Relaxed surfaces of In2Si2O7 (C2/m)

Miller indices refer to the conventional cell with roughly a = 6.6 Å, b = 8.6 Å, c = 4.7 Å, beta = 102.9°. A slab's termination, or an adsorbate's site, needn't be the most stable one. Unless it was free, the lattice is the bulk crystal's, which may come from another functional.

A (001) slab (12 In, 42 O and 12 Si atoms), relaxed in r2SCAN+rVV10:
66
Lattice="6.6391 0 0 0 8.603 0 0 0 28.0903" pbc="T T F"
O 1.582 1.365 7.95
O 1.582 7.238 7.95
O 4.681 2.928 8.325
O 4.681 5.675 8.325
In 6.493 2.147 8.417
O 0.574 4.302 8.429
In 6.493 6.456 8.417
O 3.699 0 8.521
Si 2.084 0 8.647
Si 4.407 4.302 9.132
O 6.095 0 9.226
O 2.904 4.302 9.735
Si 4.61 0 9.851
Si 1.32 4.302 9.85
O 1.89 0 10.322
O 5.268 4.302 10.538
O 0.909 2.893 10.631
O 0.909 5.71 10.631
O 4.352 1.321 10.791
O 4.352 7.282 10.791
In 2.303 1.621 11.663
In 2.303 6.982 11.663
In 5.592 2.642 11.837
In 5.592 5.961 11.837
O 3.585 2.95 12.733
O 3.585 5.653 12.733
O 0.335 1.343 12.764
O 0.335 7.26 12.764
O 2.725 0 13.019
O 6.053 4.302 13.096
Si 3.302 4.302 13.597
Si 0.024 0 13.651
O 5.089 0 14.045
O 1.769 4.302 14.045
Si 3.514 0 14.44
Si 0.236 4.302 14.493
O 4.125 4.302 14.994
O 0.814 0 15.071
O 3.204 1.343 15.326
O 3.204 7.26 15.326
O 6.592 2.95 15.357
O 6.592 5.653 15.357
In 4.585 2.642 16.253
In 4.585 5.961 16.253
In 1.236 1.621 16.427
In 1.236 6.982 16.427
O 5.826 1.321 17.299
O 5.826 7.282 17.299
O 2.629 2.893 17.459
O 2.629 5.71 17.459
O 4.909 4.302 17.552
O 1.649 0 17.768
Si 5.568 0 18.239
Si 2.219 4.302 18.24
O 0.635 4.302 18.355
O 4.083 0 18.864
Si 5.771 4.302 18.959
Si 1.454 0 19.443
O 6.479 0 19.569
In 3.685 2.147 19.673
O 2.965 4.302 19.661
In 3.685 6.456 19.673
O 5.497 2.928 19.765
O 5.497 5.675 19.765
O 1.957 1.365 20.14
O 1.957 7.238 20.14

A (001) slab with O beyond the crystal's formula (6 In, 22 O and 6 Si atoms), relaxed in r2SCAN+rVV10:
34
Lattice="5.4334 0 0 -1.3773 5.256 0 0 0 30.0898" pbc="T T F"
O 3.227 4.182 7.11
Si 2.979 3.861 8.655
O 1.993 2.582 9.07
O 4.345 3.399 9.428
O 2.187 5.065 9.428
In 3.336 1.592 10.451
In 0.694 3.631 10.451
O 1.88 0.242 11.451
O -0.243 1.88 11.451
O 2.288 2.965 11.761
Si 0.636 0.825 12.338
O 3.739 4.845 12.738
Si 2.788 3.613 13.159
O 1.123 1.455 13.752
O 3.674 2.559 14.039
O 1.544 4.202 14.039
In 2.709 0.797 15.045
In 0.084 2.823 15.045
O 4.553 1.061 16.051
O -0.128 4.673 16.051
O 1.67 2.165 16.338
Si 0.005 0.006 16.931
O 3.11 4.03 17.352
Si 2.157 2.795 17.752
O 0.506 0.655 18.328
O 3.036 1.74 18.639
O 0.913 3.378 18.639
In 4.891 2.028 19.639
In 0.722 5.245 19.639
O 3.882 0.221 20.662
O -0.771 3.811 20.662
O 0.801 1.038 21.02
Si 3.87 5.015 21.435
O 3.622 4.694 22.98

A (001) slab with O beyond the crystal's formula (6 In, 22 O and 6 Si atoms, net moment 2 μB), relaxed in r2SCAN+rVV10:
34
Lattice="5.4334 0 0 -1.3773 5.256 0 0 0 30.0898" pbc="T T F"
O 3.275 4.244 7.128
Si 2.986 3.869 8.696
O 1.999 2.59 9.07
O 4.365 3.39 9.401
O 2.172 5.082 9.401
In 3.332 1.592 10.45
In 0.695 3.627 10.45
O 1.878 0.239 11.45
O -0.245 1.878 11.45
O 2.29 2.968 11.762
Si 0.636 0.825 12.337
O 3.74 4.846 12.741
Si 2.789 3.614 13.161
O 1.124 1.457 13.751
O 3.674 2.559 14.041
O 1.545 4.202 14.041
In 2.709 0.797 15.045
In 0.085 2.822 15.045
O 4.553 1.06 16.049
O -0.129 4.673 16.049
O 1.669 2.163 16.339
Si 0.004 0.006 16.928
O 3.11 4.03 17.349
Si 2.157 2.795 17.752
O 0.503 0.652 18.328
O 3.038 1.742 18.64
O 0.915 3.381 18.64
In 4.895 2.028 19.64
In 0.721 5.249 19.64
O 3.861 0.23 20.689
O -0.756 3.794 20.689
O 0.795 1.03 21.02
Si 3.863 5.006 21.394
O 3.574 4.631 22.962

A (001) slab with O beyond the crystal's formula (10 In, 36 O and 10 Si atoms), relaxed in r2SCAN+rVV10:
56
Lattice="5.4334 0 0 -2.6788 10.5119 0 0 0 30.0898" pbc="T T F"
O 4.579 1.049 7.186
Si 4.291 1.352 8.719
O 3.377 2.697 9.129
O 3.384 0.159 9.427
O 0.193 1.752 9.577
In 2.025 1.684 10.476
In -0.767 3.543 10.664
In 0.698 9.19 10.886
O 2.607 8.816 11.334
O 1.188 3.499 11.362
O 3.441 4.93 11.478
O -0.253 7.574 11.622
O -0.8 10.467 11.675
O 3.657 2.105 11.821
Si 2.127 4.499 12.307
Si -2.059 9.718 12.406
O 1.207 5.744 12.727
O 5.04 0.312 13.007
Si 0.168 6.946 13.055
Si 4.124 1.602 13.285
O 2.488 3.761 13.723
O -1.483 9.002 13.736
O -0.373 2.712 14.024
O -1.045 6.318 13.964
O 1.019 8.026 13.973
O 2.89 1.078 14.198
In 4.107 4.465 14.97
In 2.845 7.692 14.967
In 1.441 2.427 15.12
In 0.024 9.712 15.123
O 2.658 5.814 15.892
O 1.16 0.574 16.126
O 0.488 4.18 16.066
O 1.851 9.379 16.117
O 3.06 3.132 16.367
O -1.081 8.402 16.354
Si 1.424 5.29 16.805
Si 2.701 10.458 17.035
O 0.508 6.58 17.083
O 4.341 1.148 17.363
Si -0.505 7.686 17.684
Si 3.421 2.394 17.783
O 1.891 4.787 18.268
O -1.764 6.937 18.415
O -2.311 9.83 18.468
O 2.107 1.962 18.612
O 4.36 3.393 18.728
O 0.262 8.588 18.756
In 2.172 8.214 19.204
In 0.882 3.349 19.426
In 3.523 5.209 19.614
O -0.078 5.14 20.513
O 2.164 6.733 20.663
O 2.171 4.196 20.961
Si 1.257 5.54 21.371
O 0.969 5.843 22.904

A (001) slab with O beyond the crystal's formula (10 In, 36 O and 10 Si atoms, net moment 2 μB), relaxed in r2SCAN+rVV10:
56
Lattice="5.4334 0 0 -2.6788 10.5119 0 0 0 30.0898" pbc="T T F"
O 4.579 0.974 7.213
Si 4.297 1.342 8.785
O 3.392 2.689 9.15
O 3.387 0.14 9.413
O 0.247 1.766 9.502
In 2.025 1.69 10.507
In -0.773 3.575 10.689
In 0.689 9.172 10.905
O 2.612 8.86 11.314
O 1.177 3.49 11.372
O 3.407 4.944 11.468
O -0.26 7.558 11.616
O -0.788 10.473 11.681
O 3.688 2.092 11.81
Si 2.113 4.501 12.321
Si -2.053 9.727 12.412
O 1.177 5.721 12.756
O 5.071 0.331 13.032
Si 0.154 6.947 13.054
Si 4.135 1.609 13.291
O 2.501 3.742 13.716
O -1.479 8.998 13.733
O -0.369 2.728 14.022
O -1.06 6.325 13.971
O 1.019 8.029 13.963
O 2.898 1.078 14.193
In 4.105 4.471 14.972
In 2.842 7.693 14.966
In 1.443 2.421 15.118
In 0.027 9.711 15.124
O 2.65 5.814 15.897
O 1.175 0.567 16.119
O 0.484 4.165 16.068
O 1.851 9.375 16.127
O 3.047 3.15 16.374
O -1.085 8.406 16.357
Si 1.413 5.283 16.799
Si 2.715 10.457 17.036
O 0.478 6.562 17.058
O 4.372 1.171 17.334
Si -0.511 7.678 17.678
Si 3.435 2.392 17.769
O 1.86 4.801 18.28
O 3.658 6.931 18.409
O -2.305 9.846 18.473
O 2.141 1.948 18.622
O 4.371 3.402 18.718
O 0.257 8.545 18.775
In 2.18 8.232 19.185
In 0.888 3.318 19.401
In 3.523 5.202 19.583
O -0.133 5.126 20.588
O 2.161 6.752 20.677
O 2.156 4.203 20.94
Si 1.251 5.55 21.305
O 0.969 5.918 22.877

A (001) slab with In6O beyond the crystal's formula (16 In, 36 O and 10 Si atoms), relaxed in r2SCAN+rVV10:
62
Lattice="6.6391 0 0 0 8.603 0 0 0 28.0903" pbc="T T F"
In 0.031 2.599 6.889
In 0.031 6.004 6.889
In 3.403 2.144 7.891
In 3.403 6.459 7.891
O 1.343 1.345 8.189
O 1.343 7.258 8.189
O 0.634 4.302 8.337
O 3.905 0 8.413
Si 1.073 0 9.048
O 6.202 0 9.633
Si 4.615 0 9.862
Si 0.463 4.302 9.938
O 1.94 0 10.437
O 5.49 4.302 10.39
O 4.267 1.377 10.693
O 0.981 2.947 10.699
O 0.981 5.656 10.699
O 4.267 7.226 10.693
In 2.269 1.663 11.727
In 2.269 6.94 11.727
In 5.584 2.633 11.772
In 5.584 5.97 11.772
O 3.615 2.962 12.73
O 3.615 5.641 12.73
O 0.304 1.348 12.766
O 0.304 7.255 12.766
O 2.729 0 13.032
O 6.038 4.302 13.072
Si 0.013 0 13.645
Si 3.322 4.302 13.621
O 5.089 0 14.045
O 1.769 4.302 14.045
Si 3.526 0 14.445
Si 0.217 4.302 14.469
O 4.14 4.302 15.018
O 0.81 0 15.058
O 3.235 1.348 15.324
O 3.235 7.255 15.324
O 6.563 2.962 15.36
O 6.563 5.641 15.36
In 4.594 2.633 16.318
In 4.594 5.97 16.318
In 1.27 1.663 16.363
In 1.27 6.94 16.363
O 5.911 1.377 17.397
O 2.558 2.947 17.392
O 2.558 5.656 17.392
O 5.911 7.226 17.397
O 1.598 0 17.653
O 4.688 4.302 17.7
Si 5.563 0 18.228
Si 3.076 4.302 18.153
O 3.976 0 18.457
Si 2.466 0 19.043
O 6.273 0 19.677
O 2.905 4.302 19.753
O 2.196 1.345 19.901
O 2.196 7.258 19.901
In 0.136 2.144 20.199
In 0.136 6.459 20.199
In 3.508 2.599 21.201
In 3.508 6.004 21.201
